Relaxed structures from a DFT study of the aqueous cleavage of the Si-C bond of Si(OH)3-CH2Cl (a cluster model of a low-k film, as made or after a plasma) by acid hydrolysis with H3O⁺; 3 further explicit waters

They can include metastable forms and fragments. Learned potentials proposed many of the starting structures.

The reactants' complex (1 C, 1 Cl, 14 H, 7 O and 1 Si atoms, charge +1, singlet), relaxed in B3LYP-D4 in a continuum of water:
24
pbc="F F F"
O -0.901 1.547 0.25
Si 0.166 0.837 1.286
O -0.39 -0.636 1.665
O 1.603 0.805 0.474
C 0.286 1.84 2.854
Cl 1.591 1.201 3.953
O -2.374 0.06 -1.543
O -0.401 -1.412 -2.193
O -0.089 -2.798 0.02
O 1.654 0.094 -2.194
H -0.703 2.425 -0.113
H -0.276 -1.415 1.069
H 2.405 0.488 0.92
H -0.653 1.811 3.424
H 0.534 2.89 2.644
H -2.71 0.621 -2.259
H -1.945 0.674 -0.9
H -1.222 -0.817 -1.984
H -0.272 -2.005 -1.387
H 0.425 -0.791 -2.235
H -0.756 -3.49 0.163
H 0.77 -3.244 0.109
H 1.559 0.88 -2.755
H 1.698 0.431 -1.268

The products' complex (1 C, 1 Cl, 14 H, 7 O and 1 Si atoms, charge +1, singlet), relaxed in B3LYP-D4 in a continuum of water:
24
pbc="F F F"
O -0.113 -1.633 -0.987
Si 0.802 -1.602 0.354
O 2.343 -1.094 0.092
O 0.707 -3.12 0.932
C -3.133 0.053 0.395
Cl -2.871 -0.748 2.001
O 0.357 1.953 0.235
O 0.286 -0.452 1.422
O -0.699 0.93 -1.924
O 2.817 1.658 -0.212
H -4.208 0.226 0.287
H 2.897 -1.592 -0.53
H 1.253 -3.377 1.69
H -2.757 -0.626 -0.377
H -2.575 0.996 0.399
H 1.388 1.96 0.043
H -0.349 -0.77 -1.399
H 0.238 1.151 0.823
H -0.596 -0.581 1.822
H 2.824 0.682 -0.079
H -1.647 1.092 -2.061
H -0.269 1.178 -2.759
H 3.401 2.023 0.472
H -0.093 1.694 -0.638

An intermediate (1 C, 1 Cl, 14 H, 7 O and 1 Si atoms, charge +1, singlet), relaxed in B3LYP-D4 in a continuum of water:
24
pbc="F F F"
O 0.252 -1.576 -1.95
Si 0.097 -0.826 -0.208
O -0.311 -2.354 0.276
O 1.664 -0.331 -0.311
C -1.28 0.312 -0.818
Cl -0.839 2.065 -0.61
O -2.372 0.251 2.599
O -0.041 -0.203 1.565
O 0.856 0.062 -3.856
O 2.068 1.323 1.947
H 0.824 -2.359 -2.032
H -0.398 -2.481 1.232
H 2.019 0.236 0.403
H -1.515 0.181 -1.88
H -2.199 0.153 -0.238
H -2.381 0.195 3.568
H -2.695 1.145 2.397
H 1.307 0.849 -3.507
H 0.638 0.458 1.876
H -0.942 -0.003 1.988
H 0.061 0.405 -4.296
H 0.499 -0.937 -2.704
H 2.665 1.145 2.691
H 2.023 2.289 1.867
